Relaxed structures from a DFT study of C at the (10-11)[1-210] symmetric tilt grain boundary in hcp Ru

They can include metastable forms and reference structures, such as a clean host or a free molecule. Learned potentials proposed many of the starting structures, and made any amorphous part.

A slab (CRu140), relaxed in r2SCAN with the first 20 atoms held:
141
Lattice="6.7603 -4.8633 0 6.7603 4.8633 0 0 0 39.89" pbc="T T F"
Ru 7.432 -4.081 17.035
Ru 3.376 0.782 17.035
Ru 6.08 0.782 17.035
Ru 8.784 0.782 17.035
Ru 11.488 0.782 17.035
Ru 6.08 -2.662 18.92
Ru 8.784 -2.662 18.92
Ru 2.024 -0.418 18.92
Ru 4.728 -0.418 18.92
Ru 7.432 -0.418 18.92
Ru 10.136 -0.418 18.92
Ru 12.84 -0.418 18.92
Ru 4.728 2.201 18.92
Ru 7.432 2.201 18.92
Ru 10.136 2.201 18.92
Ru 7.432 -4.086 20.806
Ru 3.376 0.777 20.806
Ru 6.08 0.777 20.806
Ru 8.784 0.777 20.806
Ru 11.488 0.777 20.806
C 6.079 -2.073 6.07
Ru 2.047 -0.717 6.496
Ru 4.67 -0.701 6.462
Ru 7.487 -0.701 6.463
Ru 10.109 -0.717 6.495
Ru 6.078 4.09 6.486
Ru 7.445 -3.428 6.729
Ru 11.47 1.436 6.729
Ru 3.367 1.525 6.787
Ru 6.078 1.514 6.787
Ru 8.789 1.526 6.787
Ru 3.376 -1.833 8.445
Ru 8.779 -1.833 8.446
Ru 4.717 3.025 8.448
Ru 7.439 3.026 8.448
Ru 6.078 -1.827 8.453
Ru 2.027 0.402 8.775
Ru 4.721 0.408 8.775
Ru 7.434 0.408 8.775
Ru 10.128 0.402 8.775
Ru 12.837 0.381 8.764
Ru 4.732 -2.985 10.502
Ru 7.425 -2.985 10.502
Ru 3.376 1.884 10.519
Ru 6.078 1.877 10.512
Ru 8.78 1.884 10.519
Ru 3.372 -0.736 10.856
Ru 6.079 -0.74 10.856
Ru 8.785 -0.736 10.857
Ru 11.49 -0.738 10.853
Ru 7.428 4.125 10.852
Ru 6.079 -4.103 12.554
Ru 2.023 0.757 12.554
Ru 4.728 0.754 12.552
Ru 7.429 0.754 12.552
Ru 10.134 0.756 12.554
Ru 4.727 -1.865 12.898
Ru 7.431 -1.865 12.899
Ru 10.134 -1.864 12.905
Ru 6.079 3.002 12.906
Ru 8.783 3 12.906
Ru 0.671 -0.379 14.626
Ru 3.376 -0.378 14.624
Ru 6.079 -0.382 14.624
Ru 8.782 -0.378 14.624
Ru 11.487 -0.379 14.626
Ru 6.079 -2.997 14.944
Ru 8.784 -2.995 14.942
Ru 4.728 1.868 14.942
Ru 7.431 1.867 14.942
Ru 10.135 1.868 14.942
Ru 4.727 -1.508 16.642
Ru 7.431 -1.507 16.641
Ru 10.136 -1.507 16.642
Ru 6.079 3.356 16.642
Ru 8.782 3.357 16.642
Ru 4.727 -1.51 21.198
Ru 7.431 -1.51 21.198
Ru 10.135 -1.509 21.198
Ru 6.079 3.354 21.198
Ru 8.783 3.354 21.198
Ru 6.079 -3.001 22.897
Ru 8.783 -3.001 22.897
Ru 4.727 1.863 22.897
Ru 7.431 1.863 22.897
Ru 10.136 1.863 22.897
Ru 0.67 -0.384 23.218
Ru 3.375 -0.384 23.218
Ru 6.079 -0.384 23.218
Ru 8.783 -0.384 23.218
Ru 11.487 -0.384 23.218
Ru 4.726 -1.872 24.939
Ru 7.43 -1.872 24.939
Ru 10.134 -1.872 24.939
Ru 6.078 2.991 24.939
Ru 8.782 2.991 24.939
Ru 6.078 -4.115 25.283
Ru 2.022 0.748 25.283
Ru 4.726 0.748 25.283
Ru 7.43 0.748 25.283
Ru 10.134 0.748 25.283
Ru 3.374 -0.745 26.991
Ru 6.078 -0.744 26.991
Ru 8.782 -0.745 26.991
Ru 11.486 -0.745 26.991
Ru 7.43 4.119 26.991
Ru 4.725 -2.99 27.336
Ru 7.43 -2.99 27.336
Ru 3.373 1.873 27.336
Ru 6.077 1.873 27.336
Ru 8.782 1.873 27.336
Ru 2.021 0.379 29.039
Ru 4.725 0.378 29.039
Ru 7.429 0.378 29.039
Ru 10.134 0.378 29.039
Ru 12.838 0.378 29.039
Ru 3.372 -1.865 29.38
Ru 6.076 -1.865 29.379
Ru 8.78 -1.865 29.38
Ru 4.724 2.998 29.38
Ru 7.428 2.998 29.38
Ru 4.723 -3.347 31.128
Ru 7.427 -3.347 31.128
Ru 3.371 1.516 31.128
Ru 6.075 1.516 31.128
Ru 8.78 1.516 31.128
Ru 2.02 -0.721 31.452
Ru 4.724 -0.721 31.452
Ru 7.428 -0.721 31.452
Ru 10.132 -0.721 31.452
Ru 6.076 4.142 31.452
Ru 3.372 -2.257 33.11
Ru 6.076 -2.257 33.11
Ru 8.78 -2.257 33.11
Ru 4.724 2.606 33.11
Ru 7.428 2.606 33.11
Ru 0.668 0.4 33.39
Ru 3.373 0.4 33.39
Ru 6.077 0.4 33.39
Ru 8.781 0.4 33.39
Ru 11.485 0.4 33.39

A slab (CRu140), relaxed in r2SCAN with the first 20 atoms held:
141
Lattice="6.7603 -4.8633 0 6.7603 4.8633 0 0 0 39.89" pbc="T T F"
Ru 7.432 -4.081 17.035
Ru 3.376 0.782 17.035
Ru 6.08 0.782 17.035
Ru 8.784 0.782 17.035
Ru 11.488 0.782 17.035
Ru 6.08 -2.662 18.92
Ru 8.784 -2.662 18.92
Ru 2.024 -0.418 18.92
Ru 4.728 -0.418 18.92
Ru 7.432 -0.418 18.92
Ru 10.136 -0.418 18.92
Ru 12.84 -0.418 18.92
Ru 4.728 2.201 18.92
Ru 7.432 2.201 18.92
Ru 10.136 2.201 18.92
Ru 7.432 -4.086 20.806
Ru 3.376 0.777 20.806
Ru 6.08 0.777 20.806
Ru 8.784 0.777 20.806
Ru 11.488 0.777 20.806
C 0.664 0.059 5.489
Ru 2.12 -0.771 6.383
Ru 5.973 4.088 6.382
Ru 4.748 -0.72 6.508
Ru 7.427 -0.723 6.518
Ru 10.107 -0.72 6.509
Ru 7.427 -3.318 6.73
Ru 3.435 1.51 6.781
Ru 6.075 1.495 6.801
Ru 8.776 1.496 6.8
Ru 11.418 1.51 6.78
Ru 6.065 -1.849 8.448
Ru 7.427 3.011 8.446
Ru 3.39 -1.858 8.482
Ru 8.789 -1.848 8.45
Ru 4.702 3.004 8.484
Ru 2.025 0.38 8.736
Ru 12.827 0.38 8.735
Ru 4.726 0.391 8.769
Ru 7.426 0.38 8.774
Ru 10.126 0.391 8.769
Ru 4.729 -2.995 10.512
Ru 7.427 -3.006 10.503
Ru 3.366 1.868 10.511
Ru 6.078 1.877 10.509
Ru 8.777 1.878 10.508
Ru 7.428 4.116 10.838
Ru 3.369 -0.742 10.86
Ru 6.079 -0.746 10.861
Ru 8.778 -0.745 10.861
Ru 11.487 -0.742 10.86
Ru 6.08 -4.112 12.549
Ru 2.017 0.751 12.549
Ru 4.724 0.75 12.556
Ru 7.428 0.752 12.559
Ru 10.133 0.75 12.556
Ru 4.725 -1.87 12.902
Ru 7.429 -1.869 12.899
Ru 10.133 -1.87 12.902
Ru 6.077 2.994 12.902
Ru 8.781 2.994 12.902
Ru 0.669 -0.385 14.629
Ru 3.374 -0.382 14.625
Ru 6.077 -0.383 14.624
Ru 8.782 -0.383 14.624
Ru 11.485 -0.382 14.625
Ru 6.079 -3 14.942
Ru 8.781 -3 14.942
Ru 4.727 1.865 14.942
Ru 7.43 1.863 14.944
Ru 10.134 1.865 14.942
Ru 4.726 -1.509 16.642
Ru 7.43 -1.509 16.643
Ru 10.135 -1.509 16.642
Ru 6.079 3.357 16.64
Ru 8.781 3.356 16.641
Ru 4.73 -1.508 21.198
Ru 7.433 -1.508 21.198
Ru 10.137 -1.508 21.198
Ru 6.081 3.355 21.198
Ru 8.786 3.355 21.198
Ru 6.083 -2.997 22.897
Ru 8.787 -2.997 22.897
Ru 4.731 1.866 22.897
Ru 7.435 1.866 22.896
Ru 10.14 1.866 22.897
Ru 0.675 -0.38 23.218
Ru 3.379 -0.38 23.218
Ru 6.083 -0.38 23.218
Ru 8.787 -0.38 23.218
Ru 11.491 -0.38 23.218
Ru 4.733 -1.866 24.939
Ru 7.437 -1.866 24.939
Ru 10.141 -1.866 24.939
Ru 6.085 2.997 24.939
Ru 8.789 2.997 24.939
Ru 6.085 -4.109 25.282
Ru 2.029 0.754 25.282
Ru 4.733 0.754 25.283
Ru 7.437 0.754 25.283
Ru 10.141 0.754 25.283
Ru 3.382 -0.737 26.991
Ru 6.086 -0.737 26.991
Ru 8.79 -0.737 26.991
Ru 11.494 -0.737 26.991
Ru 7.438 4.126 26.991
Ru 4.735 -2.983 27.335
Ru 7.439 -2.983 27.335
Ru 3.383 1.88 27.335
Ru 6.087 1.88 27.335
Ru 8.791 1.88 27.335
Ru 2.032 0.387 29.038
Ru 4.736 0.387 29.038
Ru 7.44 0.387 29.038
Ru 10.144 0.387 29.038
Ru 12.848 0.387 29.038
Ru 3.383 -1.857 29.379
Ru 6.087 -1.857 29.379
Ru 8.791 -1.857 29.379
Ru 4.735 3.007 29.379
Ru 7.439 3.007 29.379
Ru 4.735 -3.338 31.128
Ru 7.439 -3.338 31.128
Ru 3.383 1.526 31.128
Ru 6.087 1.526 31.128
Ru 8.791 1.526 31.128
Ru 2.032 -0.711 31.452
Ru 4.736 -0.711 31.452
Ru 7.44 -0.711 31.452
Ru 10.144 -0.711 31.452
Ru 6.088 4.152 31.452
Ru 3.385 -2.246 33.109
Ru 6.089 -2.246 33.109
Ru 8.793 -2.246 33.109
Ru 4.737 2.617 33.109
Ru 7.441 2.617 33.109
Ru 0.681 0.41 33.39
Ru 3.385 0.41 33.39
Ru 6.09 0.41 33.39
Ru 8.794 0.41 33.39
Ru 11.498 0.41 33.39

A slab (CRu140), relaxed in r2SCAN with the first 20 atoms held:
141
Lattice="6.7603 -4.8633 0 6.7603 4.8633 0 0 0 39.89" pbc="T T F"
Ru 7.432 -4.081 17.035
Ru 3.376 0.782 17.035
Ru 6.08 0.782 17.035
Ru 8.784 0.782 17.035
Ru 11.488 0.782 17.035
Ru 6.08 -2.662 18.92
Ru 8.784 -2.662 18.92
Ru 2.024 -0.418 18.92
Ru 4.728 -0.418 18.92
Ru 7.432 -0.418 18.92
Ru 10.136 -0.418 18.92
Ru 12.84 -0.418 18.92
Ru 4.728 2.201 18.92
Ru 7.432 2.201 18.92
Ru 10.136 2.201 18.92
Ru 7.432 -4.086 20.806
Ru 3.376 0.777 20.806
Ru 6.08 0.777 20.806
Ru 8.784 0.777 20.806
Ru 11.488 0.777 20.806
Ru 2.027 -0.714 6.503
Ru 4.731 -0.714 6.503
Ru 7.435 -0.714 6.503
Ru 10.139 -0.714 6.503
Ru 6.083 4.149 6.503
Ru 4.73 -3.372 6.783
Ru 7.434 -3.372 6.783
Ru 3.378 1.492 6.783
Ru 6.082 1.492 6.783
Ru 8.786 1.492 6.783
Ru 3.377 -1.837 8.44
Ru 6.082 -1.837 8.44
Ru 8.786 -1.837 8.44
Ru 4.729 3.026 8.44
Ru 7.434 3.026 8.44
Ru 2.025 0.4 8.765
Ru 4.729 0.4 8.765
Ru 7.433 0.4 8.765
Ru 10.137 0.4 8.765
Ru 12.841 0.4 8.765
Ru 4.729 -2.982 10.515
Ru 7.433 -2.982 10.515
Ru 3.377 1.881 10.515
Ru 6.081 1.881 10.515
Ru 8.785 1.881 10.515
Ru 3.378 -0.738 10.854
Ru 6.082 -0.738 10.854
Ru 8.786 -0.738 10.854
Ru 11.49 -0.738 10.854
Ru 7.434 4.125 10.854
Ru 6.082 -4.106 12.553
Ru 2.025 0.757 12.553
Ru 4.729 0.757 12.553
Ru 7.434 0.757 12.553
Ru 10.138 0.757 12.553
Ru 4.729 -1.863 12.903
Ru 7.433 -1.863 12.904
Ru 10.137 -1.863 12.903
Ru 6.081 3 12.903
Ru 8.785 3 12.903
Ru 0.673 -0.379 14.626
Ru 3.377 -0.379 14.626
Ru 6.081 -0.379 14.626
Ru 8.785 -0.379 14.626
Ru 11.489 -0.379 14.626
Ru 6.081 -2.995 14.942
Ru 8.785 -2.995 14.941
Ru 4.729 1.868 14.942
Ru 7.433 1.868 14.941
Ru 10.137 1.868 14.942
Ru 4.728 -1.507 16.642
Ru 7.432 -1.507 16.642
Ru 10.136 -1.507 16.642
Ru 6.08 3.356 16.642
Ru 8.784 3.357 16.642
Ru 4.728 -1.508 21.198
Ru 7.433 -1.509 21.198
Ru 10.137 -1.509 21.198
Ru 6.081 3.355 21.198
Ru 8.785 3.355 21.198
Ru 6.082 -2.999 22.897
Ru 8.786 -2.999 22.897
Ru 4.73 1.865 22.897
Ru 7.434 1.864 22.898
Ru 10.138 1.865 22.897
Ru 0.674 -0.382 23.217
Ru 3.377 -0.382 23.218
Ru 6.082 -0.382 23.218
Ru 8.786 -0.382 23.218
Ru 11.49 -0.382 23.217
Ru 4.73 -1.868 24.935
Ru 7.435 -1.87 24.938
Ru 10.139 -1.869 24.938
Ru 6.082 2.994 24.938
Ru 8.786 2.994 24.938
Ru 6.081 -4.112 25.283
Ru 2.027 0.752 25.283
Ru 4.73 0.75 25.283
Ru 7.434 0.752 25.284
Ru 10.14 0.751 25.283
Ru 3.379 -0.742 26.997
Ru 6.083 -0.742 26.997
Ru 8.787 -0.741 26.988
Ru 11.492 -0.74 26.989
Ru 7.436 4.122 26.988
Ru 4.731 -2.988 27.335
Ru 7.434 -2.985 27.336
Ru 3.381 1.876 27.335
Ru 6.082 1.876 27.335
Ru 8.79 1.878 27.335
Ru 2.028 0.384 29.03
Ru 4.732 0.384 29.033
Ru 7.437 0.384 29.03
Ru 10.144 0.384 29.046
Ru 12.84 0.384 29.046
Ru 3.388 -1.87 29.388
Ru 6.076 -1.87 29.388
Ru 8.787 -1.86 29.371
Ru 4.732 3.002 29.381
Ru 7.437 3.004 29.371
Ru 4.732 -3.348 31.145
Ru 7.435 -3.335 31.125
Ru 3.378 1.513 31.12
Ru 6.086 1.513 31.119
Ru 8.788 1.529 31.124
Ru 2.016 -0.703 31.441
Ru 7.45 -0.702 31.44
Ru 10.128 -0.711 31.445
Ru 6.097 4.152 31.445
Ru 4.732 -0.719 31.452
Ru 8.803 -2.24 33.109
Ru 4.733 2.581 33.102
Ru 7.423 2.623 33.109
Ru 3.336 -2.24 33.191
Ru 6.129 -2.24 33.19
Ru 0.743 0.375 33.389
Ru 3.379 0.43 33.38
Ru 6.086 0.431 33.38
Ru 8.723 0.375 33.388
Ru 11.493 0.284 33.458
C 4.734 -2.88 34.339
